Relaxed structures: amorphous Ge46Ga12Sb11Se31

A learned potential made each cell by melting and quenching, and DFT then relaxed it at 0 K.

A cell of the glass, with its volume free (Ga11Ge45Sb11Se30), relaxed in r2SCAN+rVV10:
97
Lattice="13.6199 0 0 0 13.6199 0 0 0 13.6199" pbc="T T T"
Ge 8.742 11.115 0.065
Se 12.6 9.048 0.332
Ge 0.295 11.161 0.257
Se 13.451 5.21 0.444
Ge 1.028 1.563 0.52
Ge 5.149 10.653 0.685
Ga 12.353 0.698 0.766
Ge 5.365 3.326 1.028
Ge 3.154 0.435 1.147
Se 8.697 1.41 1.138
Ge 8.04 6.2 1.363
Sb 2.695 11.478 1.498
Ge 1.299 3.658 1.73
Ge 4.089 6.678 1.736
Ga 0.023 7.296 1.742
Se 2.271 8.254 1.949
Se 12.51 12.168 1.956
Ge 10.803 1.898 2.157
Se 10.516 4.285 2.347
Ge 3.57 4.391 2.369
Ge 8.576 10.636 2.539
Ge 7.24 2.736 2.565
Ge 6.219 7.516 2.689
Ge 6.177 9.991 2.793
Se 9.729 8.721 3.401
Ge 3.986 0.544 3.638
Se 0.251 3.033 3.803
Ge 1.117 12.361 3.773
Ge 8.44 4.547 3.864
Se 12.772 7.02 3.914
Ga 12.219 4.718 4.01
Ge 8.841 12.64 4.026
Sb 6.667 0.618 4.102
Ge 10.531 0.845 4.323
Ga 2.498 9.048 4.295
Se 0.408 10.187 4.567
Ge 4.568 10.303 4.628
Ga 3.604 4.07 4.797
Ge 5.677 6.807 5.034
Se 3.465 12.355 5.189
Se 3.123 1.841 5.423
Sb 12.861 0.244 5.538
Ge 9.417 2.745 5.451
Se 5.837 4.534 5.693
Ge 1.709 5.419 5.702
Ga 9.061 9.053 5.693
Se 3.307 7.326 5.903
Ge 9.007 11.427 6.165
Se 11.331 4.08 6.251
Se 7.009 7.965 6.726
Ga 5.693 10.077 6.787
Sb 6.123 0.869 6.979
Ge 13.196 2.532 7.098
Se 10.636 7.861 7.173
Sb 11.337 12.031 7.264
Ge 13.374 6.127 7.395
Ge 8.552 1.852 7.535
Ge 7.063 12.01 7.473
Se 0.691 8.517 7.556
Sb 1.675 4.148 8.197
Ga 12.136 9.529 8.159
Se 1.761 0.358 8.622
Se 3.968 10.209 8.603
Ge 10.19 0.345 8.7
Ge 12.005 1.872 9.153
Sb 8.403 3.88 9.232
Ga 2.461 8.359 9.177
Se 3.601 6.258 9.351
Ge 9.877 7.545 9.676
Se 5.918 0.654 9.873
Ga 12.558 5.749 9.861
Se 7.998 9.217 9.884
Ge 7.09 12.086 9.936
Ge 10.952 3.847 10.116
Ga 3.564 0.345 10.198
Ge 0.228 0.831 10.408
Se 11.39 9.466 10.501
Ge 5.074 10.736 10.738
Ge 9.052 13.442 10.782
Sb 13.305 11.948 11.33
Se 3.623 2.494 11.438
Se 1.605 8.545 11.487
Sb 8.113 2.246 11.64
Ge 0.6 4.808 11.618
Ge 2.661 6.241 11.584
Ge 12.775 7.755 11.65
Se 3.254 12.06 11.621
Ge 1.276 2.457 11.923
Ge 8.008 9.124 12.313
Se 10.485 3.154 12.375
Ge 5.513 9.018 12.51
Sb 10.781 12.757 12.66
Sb 6.602 4.999 12.974
Ge 4.634 6.734 12.981
Se 9.388 7.408 13.126
Ge 5.002 1.304 13.266
Se 6.642 12.465 13.579

A cell of the glass, with its volume free (Ga13Ge47Sb11Se32), relaxed in r2SCAN+rVV10:
103
Lattice="13.8849 0 0 0 13.8849 0 0 0 13.8849" pbc="T T T"
Ge 4.909 4.442 0.109
Ga 13.16 7.993 0.174
Ge 6.81 3.11 0.843
Se 4.931 9.893 0.936
Ge 11.315 9.338 1.014
Se 0.504 2.829 1.275
Se 10.897 0.447 1.44
Ge 6.718 0.736 1.41
Sb 7.807 7.25 1.373
Ge 2.33 10.791 1.384
Se 10.406 4.298 1.778
Se 3.533 5.18 2.019
Se 13.617 6.342 2.099
Se 8.199 11.359 2.138
Sb 13.073 11.007 2.18
Ge 8.036 4.728 2.282
Ge 2.664 2.805 2.509
Ge 9.969 8.129 2.659
Ga 5.909 11.099 2.795
Se 4.367 13.067 2.91
Ga 10.755 2.27 2.997
Ga 11.372 6.199 3.028
Se 2.499 8.518 2.999
Ge 11.511 12.796 3.336
Ge 6.412 0.321 3.858
Ga 0.375 7.751 3.97
Se 12.887 2.469 4.141
Se 6.366 7.525 4.159
Ge 5.538 2.648 4.298
Ge 4.374 4.896 4.364
Sb 9.207 11.941 4.466
Ge 7.628 3.916 4.618
Ge 10.416 9.527 4.657
Ge 5.652 9.721 4.74
Ga 2.995 12.205 4.713
Se 2.093 3.825 4.82
Ge 3.203 9.816 4.833
Sb 13.058 9.961 4.846
Ga 12.96 0.139 5.013
Se 1.579 0.254 4.991
Se 9.388 2.208 5.042
Se 11.715 5.716 5.47
Ge 1.424 6.125 5.581
Ga 11.445 3.336 5.879
Ge 3.756 6.586 6.542
Se 4.59 12.596 6.639
Ge 7.702 5.2 6.739
Ge 6.188 7.237 6.722
Sb 4.7 2.559 6.848
Ge 9.841 6.471 6.927
Se 9.904 8.838 6.933
Se 2.517 9.015 7.003
Ge 2.935 0.491 7.202
Sb 6.731 9.872 7.196
Ge 12.239 0.23 7.384
Se 10.29 12.822 7.541
Se 0.556 5.6 7.745
Se 6.863 1.467 7.838
Ge 4.228 10.529 7.999
Se 12.039 2.62 8.08
Ge 7.772 3.526 8.651
Ge 2.801 5.711 8.658
Se 13.772 13.214 9.02
Se 10.659 5.85 9.053
Ge 1.648 1.31 9.34
Se 6.19 6.95 9.395
Sb 13.143 9.56 9.48
Ga 10.055 3.353 9.635
Sb 3.768 3.502 9.856
Ge 7.677 9.508 9.942
Ga 10.292 12.529 9.928
Ga 6.202 4.595 10.227
Ge 3.434 11.043 10.277
Ge 2.587 7.28 10.484
Se 7.988 12.046 10.493
Ga 11.668 7.644 10.605
Ge 3.111 13.506 10.759
Se 10.538 0.855 10.891
Ge 1.527 9.489 10.893
Ga 12.829 0.308 11.145
Ge 5.492 9.956 11.222
Ge 11.76 11.044 11.238
Se 5.299 0.622 11.252
Se 0.086 2.382 11.448
Ge 4.831 7.59 11.458
Ge 9.362 8.277 11.509
Sb 10.251 4.095 12.259
Ge 1.623 5.931 12.269
Sb 7.971 2.46 12.418
Ge 3.055 3.84 12.438
Ge 6.25 5.798 12.42
Se 12.952 6.192 12.377
Se 13.172 12.401 12.659
Ge 8.666 6.322 12.848
Ge 10.187 10.104 12.903
Ge 8.396 11.823 12.945
Ge 5.931 11.363 13.173
Ge 1.632 2.021 13.256
Ge 1.299 9.329 13.4
Sb 2.417 13.319 13.381
Ge 5.076 13.679 13.531
Se 2.694 7.406 13.833
Ge 8.683 0.278 13.882

A cell of the glass, with its volume free (Ga11Ge45Sb11Se30), relaxed in r2SCAN+rVV10:
97
Lattice="13.5877 0 0 0 13.5877 0 0 0 13.5877" pbc="T T T"
Se 9.791 8.826 0.265
Ga 12.123 8.663 0.391
Ge 0.246 1.683 0.528
Ge 3.845 12.091 0.512
Ge 2.509 2.529 0.826
Ge 9.77 12.06 1.309
Sb 9.562 1.126 1.355
Se 12.204 3.281 1.388
Ge 1.929 4.789 1.545
Sb 5.105 10.082 1.647
Ge 12.084 11.416 1.866
Ge 0.017 13.33 1.949
Ge 7.552 4.641 1.995
Sb 6.457 7.096 2.094
Sb 6.781 0.765 2.216
Ga 9.019 7.768 2.27
Ge 2.347 12.798 2.346
Se 10.013 5.54 2.54
Ge 12.947 8.993 2.686
Se 1.771 9.432 2.672
Se 3.641 5.716 2.894
Ge 0.113 4.306 3.022
Ge 5.652 3.092 3.145
Sb 3.202 1.588 3.19
Ge 6.35 11.89 3.199
Ga 8.652 11.265 3.348
Ge 13.071 0.745 4.117
Sb 10.46 1.485 4.099
Ga 2.772 7.633 4.129
Se 9.515 9.177 4.236
Sb 12.541 6.368 4.275
Ge 2.089 11.338 4.282
Ge 8.587 4.316 4.378
Ge 1.101 2.579 4.541
Sb 11.81 10.72 4.456
Se 4.695 8.518 5.241
Se 9.596 12.748 5.156
Se 5.509 12.465 5.33
Se 7.57 6.273 5.436
Se 5.852 2.856 5.579
Ge 0.251 12.506 5.551
Se 1.081 7.052 5.676
Ga 3.927 10.702 5.743
Se 11.755 4.756 6.225
Sb 4.315 4.865 6.273
Ge 2.071 3.367 6.738
Ge 7.872 0.118 6.878
Se 11.878 8.582 7.063
Se 9.817 1.749 7.325
Ge 1.861 13.331 7.445
Ge 0.11 4.633 7.601
Ge 8.633 6.07 7.579
Se 7.84 9.745 7.744
Se 3.295 11.48 7.956
Ge 13.185 12.47 7.976
Ga 9.716 8.256 8.078
Ge 5.512 1.044 8.273
Ga 9.072 3.766 8.487
Ge 13.163 10.003 8.491
Ge 2.781 1.743 8.575
Ga 11.599 0.72 8.727
Ge 8.2 11.917 8.673
Ge 5.386 4.708 8.815
Se 6.717 6.665 8.935
Ge 12.705 2.916 9.071
Sb 4.203 8.691 9.123
Ge 0.49 6.319 9.378
Ge 1.486 8.632 9.352
Se 6.843 2.904 9.514
Ge 6.139 12.762 9.919
Ge 1.117 2.481 10.4
Se 10.844 4.013 10.359
Ge 11.612 10.081 10.398
Se 10.239 8.086 10.527
Ge 9.816 11.781 10.509
Ga 11.937 6.283 10.566
Ga 4.872 10.799 10.676
Se 10.569 0.388 10.893
Ge 4.147 5.06 10.917
Ge 1.73 4.789 10.951
Ge 4.546 7.36 11.472
Ga 1.515 9.526 11.631
Se 0.301 0.807 11.913
Se 2.835 11.637 11.883
Se 7.226 0.034 12.051
Se 8.247 5.842 12.126
Ge 3.826 1.989 12.333
Se 12.927 10.414 12.439
Sb 6.565 9.978 12.724
Ge 8.666 11.572 12.718
Se 5.086 4.078 12.944
Ge 6.59 7.311 12.995
Ge 7.649 3.692 13.099
Ge 1.29 5.924 13.072
Se 12.513 6.392 13.057
Se 2.721 7.942 13.137
Ge 5.338 0.436 13.566

A cell of the glass, with its volume free (Ga13Ge47Sb11Se32), relaxed in r2SCAN+rVV10:
103
Lattice="13.8493 0 0 0 13.8493 0 0 0 13.8493" pbc="T T T"
Ge 0.784 1.45 0.121
Ge 11.233 3.33 0.125
Ge 4.008 3.713 0.154
Ga 0.781 9.204 0.547
Se 12.586 10.464 0.524
Se 5.396 12.817 0.538
Ge 10.918 0.948 0.712
Sb 1.161 4.094 0.667
Se 2.629 10.825 0.714
Sb 8.709 3.962 0.895
Sb 12.367 5.17 1.615
Ge 7.006 2.194 1.985
Ga 9.495 8.142 2.235
Se 0.761 0.518 2.309
Ge 5.103 3.746 2.364
Se 0.377 7.726 2.393
Ge 7.845 11.575 2.44
Ga 1.667 12.193 2.519
Ge 8.373 5.962 2.61
Ge 5.06 0.059 2.733
Se 4.329 7.627 2.844
Se 10.222 11.798 2.949
Ge 10.82 0.293 3.212
Ge 5.973 5.813 3.314
Se 7.47 9.15 3.399
Ga 8.491 1.187 3.603
Sb 3.191 2.435 3.705
Sb 12.897 3.304 3.731
Se 3.782 11.922 3.707
Ga 2.125 6.874 3.769
Se 13.729 11.236 3.822
Ge 1.461 4.447 4.338
Se 6.975 13.188 4.27
Se 10.943 8.543 4.38
Ge 9.208 4.913 4.76
Se 7.638 3.023 5.238
Ga 4.78 8.569 5.198
Ge 12.282 13.1 5.226
Ga 8.769 8.727 5.365
Ge 11.56 4.754 5.517
Se 0.385 0.81 5.664
Ge 5.905 6.382 5.719
Ga 0.88 10.236 5.738
Se 2.314 8.239 5.874
Ge 12.405 7.146 6.018
Ga 4.052 12.487 6.044
Ge 3.99 2.97 6.182
Se 8.256 6.536 6.46
Ge 5.563 10.549 6.577
Se 8.073 10.614 6.804
Se 1.722 3.994 6.897
Sb 10.342 1.02 7.004
Se 12.73 9.917 7.011
Se 1.918 11.939 7.152
Se 4.268 0.756 7.267
Ge 7.849 1.913 7.433
Ge 5.241 4.741 7.43
Ge 6.661 13.595 7.381
Ge 0.014 2.249 7.498
Ge 11.599 3.288 7.521
Ge 11.285 6.757 8.458
Sb 4.698 9.148 8.677
Sb 3.598 6.253 8.93
Ge 2.332 10.338 8.941
Ge 6.739 3.52 9.002
Ga 13.825 9.525 9.116
Se 13.676 7.033 9.227
Se 10.889 11.766 9.192
Ga 8.713 10.436 9.301
Ge 10.679 0.342 9.546
Se 0.837 1.322 9.56
Ge 10.947 4.511 9.596
Se 9.599 8.133 9.813
Se 6.148 6.618 9.908
Sb 6.583 13.721 10.176
Sb 4.562 2.377 10.277
Ge 8.75 3.616 10.446
Se 3.272 11.925 10.581
Ge 12.568 1.319 10.752
Ge 12.378 10.583 10.782
Ge 8.84 1.094 10.917
Ga 3.191 4.562 10.974
Ge 7.345 11.354 11.148
Sb 5.068 10.021 11.437
Ge 12.226 3.625 11.536
Ge 0.097 6.719 11.669
Ge 10.855 8.908 11.831
Ge 0.808 4.399 11.865
Se 1.478 8.554 12.148
Ge 6.338 6.376 12.285
Ge 7.535 4.298 12.463
Ge 5.729 2.654 12.588
Se 11.789 6.871 12.623
Ge 13.348 11.86 12.608
Ga 1.923 12.235 12.629
Se 2.672 0.692 12.78
Ge 12.679 0.291 12.992
Se 4.04 6.002 12.995
Ge 9.089 0.064 13.18
Se 7.005 8.373 13.456
Ge 8.212 11.585 13.511
Ge 6.788 0.838 13.82
Ge 9.361 9.337 13.78

A cell of the glass, with its volume free (Ga11Ge45Sb11Se30), relaxed in r2SCAN+rVV10:
97
Lattice="13.5831 0 0 0 13.5831 0 0 0 13.5831" pbc="T T T"
Sb 2.435 10.183 0.151
Ga 2.453 3.223 0.304
Ge 6.255 9.298 0.527
Ge 8.578 9.762 0.466
Sb 1.504 5.736 0.604
Ge 9.05 12.166 0.84
Ga 12.739 1.717 0.994
Ge 4.827 3.201 0.97
Se 10.678 6.43 0.978
Ge 1.778 12.995 1.098
Se 5.047 12.794 1.529
Ge 5.237 5.449 1.796
Se 1.367 1.855 2.028
Ge 9.51 8.212 2.125
Sb 11.354 12.276 2.294
Ge 3.335 8.868 2.392
Se 10.988 1.482 2.515
Ge 7.307 12.815 2.508
Ge 3.141 6.396 2.626
Sb 13.303 8.161 2.715
Se 8.68 3.682 2.803
Ge 5.736 9.231 2.908
Ge 11.173 9.612 3.217
Se 4.959 2.259 3.25
Se 1.039 12.11 3.254
Ga 7.269 1.594 3.363
Ge 7.5 7.577 3.427
Ge 6.922 5.228 3.488
Ge 1.548 9.829 3.821
Se 12.573 4.435 4.224
Ge 6.514 11.18 4.271
Ga 10.176 4.31 4.75
Se 10.221 12.478 4.782
Ge 13.529 6.639 4.852
Ge 2.378 6.189 5.001
Ge 5.351 4.567 5.319
Ge 3.868 8.253 5.39
Se 4.543 12.025 5.362
Se 0.204 0.998 5.548
Ge 10.576 10.112 5.535
Ge 7.845 1.673 5.844
Ge 7.635 7.65 5.834
Ge 2.798 3.926 6.024
Ga 11.542 0.417 6.059
Ga 0.306 3.424 6.285
Ge 1.347 10.752 6.271
Se 10.112 2.399 6.371
Sb 7.956 10.178 6.375
Sb 9.696 6.216 6.575
Se 5.529 6.774 6.659
Se 6.613 3.35 7.143
Ge 12.506 9.885 7.088
Sb 12.743 7.173 7.344
Ga 5.13 13.069 7.435
Se 3.019 9.358 7.546
Ge 1.426 13.33 7.473
Se 7.577 13.577 7.568
Se 3.441 1.109 7.873
Ge 1.699 7.432 8.214
Ga 8.253 4.821 8.31
Ge 2.629 5.075 8.264
Se 11.215 13.231 8.468
Se 12.676 3.204 8.629
Ga 7.273 10.118 9.039
Ge 13.294 0.815 9.074
Ge 11.474 10.802 9.171
Se 5.219 11.485 9.379
Ga 7.664 1.388 9.782
Se 9.39 3.201 9.782
Se 5.945 8.272 9.803
Ge 0.948 4.192 9.864
Ge 6.755 6.035 9.89
Sb 4.375 4.893 10.281
Ge 0.847 8.068 10.392
Ge 9.217 10.872 10.411
Se 1.544 11.853 10.717
Ge 5.616 2.454 10.751
Se 11.32 6.196 10.797
Ge 13.294 10.26 10.808
Ge 0.387 0.326 11.379
Ge 0.125 5.94 11.504
Se 2.971 8.672 11.515
Ge 5.748 12.558 11.53
Se 4.176 0.749 11.685
Ge 1.352 2.582 11.765
Se 9.029 8.841 11.841
Sb 8.434 13.167 11.789
Ge 10.155 4.302 12.109
Sb 7.668 5.685 12.361
Ge 3.525 6.446 12.429
Se 12.605 3.093 12.62
Ga 11.143 7.798 12.642
Sb 7.001 2.899 13.021
Se 12.568 9.677 13.08
Ge 4.901 11.141 13.369
Ge 5.684 6.967 13.549
Se 12.95 13.083 13.451

A cell of the glass, with its volume free (Ga13Ge47Sb11Se32), relaxed in r2SCAN+rVV10:
103
Lattice="13.9074 0 0 0 13.9074 0 0 0 13.9074" pbc="T T T"
Ge 2.838 7.484 0.368
Se 12.338 8.219 0.5
Ge 8.547 3.092 0.626
Ge 10.522 4.584 0.643
Ge 10.466 9.957 0.598
Ge 6.862 4.927 0.784
Ga 0.282 9.818 0.801
Sb 7.259 13.227 0.98
Ge 2.731 5.167 1.106
Ge 12.84 3.892 1.229
Ge 8.713 8.246 1.389
Ga 4.934 0.522 1.527
Se 13.683 12.012 1.539
Ge 10.885 0.133 1.787
Ge 8.661 1.206 2.186
Se 1.904 8.757 2.159
Se 3.739 12.316 2.214
Ge 12.574 1.767 2.474
Ge 11.336 11.659 2.645
Sb 9.998 6.277 2.658
Ge 12.363 7.47 2.835
Se 6.618 5.494 3.142
Ge 13.445 5.28 3.175
Ge 7.333 11.744 3.24
Ge 7.613 9.292 3.337
Ga 1.541 12.638 3.311
Ge 1.943 5.027 3.397
Ge 4.659 1.832 3.607
Ge 0.603 0.944 3.82
Ge 2.349 2.682 4.127
Sb 5.323 7.833 4.268
Ge 5.156 12.207 4.279
Ge 6.129 3.56 4.537
Ga 11.714 9.172 4.525
Ge 11.434 2.061 4.667
Sb 8.597 2.364 4.715
Se 9.057 12.608 4.699
Sb 1.178 10.499 4.894
Ge 3.242 6.299 5.028
Ge 9.81 4.893 5.053
Se 9.229 8.881 5.116
Sb 12.519 11.736 5.199
Se 4.266 10.233 5.338
Ge 5.285 0.409 5.542
Sb 12.453 4.378 5.495
Ga 4.452 4.474 6.141
Se 12.727 7.607 6.091
Sb 13.248 0.513 6.182
Ge 7.634 0.46 6.541
Se 2.477 3.021 6.517
Ga 9.116 10.94 6.469
Se 2.115 7.545 6.723
Ge 6.373 7.35 6.798
Ge 8.445 5.969 7.039
Ga 3.734 0.641 7.426
Se 1.489 11.076 7.497
Ge 11.376 11.111 7.541
Ge 1.5 13.611 7.541
Ga 3.921 10.47 7.849
Ge 11.73 8.651 7.913
Se 7.378 11.161 8.037
Se 5.127 5.648 8.186
Se 10.282 3.104 8.258
Ge 6.028 9.202 8.37
Ge 11.695 5.178 8.453
Ge 6.801 1.863 8.613
Ge 8.117 4.021 8.705
Ga 2.793 6.418 8.712
Se 9.908 7.081 8.7
Se 4.676 12.558 8.938
Se 4.374 2.319 9.202
Se 1.357 4.697 9.548
Ge 12.531 12.173 9.593
Se 13.127 8.196 9.762
Se 10.495 13.549 9.872
Sb 0.655 0.066 10.018
Se 3.074 8.297 10.325
Se 6.906 8.37 10.449
Ge 6.911 0.844 10.965
Ge 12.023 4.977 10.953
Ga 12.5 10.153 11.008
Sb 3.099 12.642 11.011
Se 8.088 4.594 11.209
Ge 4.484 1.038 11.33
Se 12.672 2.71 11.482
Se 7.252 12.459 11.545
Ga 10.696 1.459 11.605
Ge 0.448 5.507 11.61
Ga 5.066 7.427 11.61
Se 4.375 5.113 11.699
Se 10.189 9.91 11.841
Ga 9.6 12.269 11.773
Ge 1.574 7.717 12.13
Ge 8.481 2.344 12.173
Se 0.761 10.05 12.328
Sb 10.051 6.12 12.416
Se 11.123 13.542 13.284
Ge 7.44 7.091 13.479
Ge 3.964 1.875 13.575
Se 1.576 1.808 13.725
Ge 0.939 4.136 13.672
Se 4.996 8.436 13.833
Ge 4.658 4.213 13.898
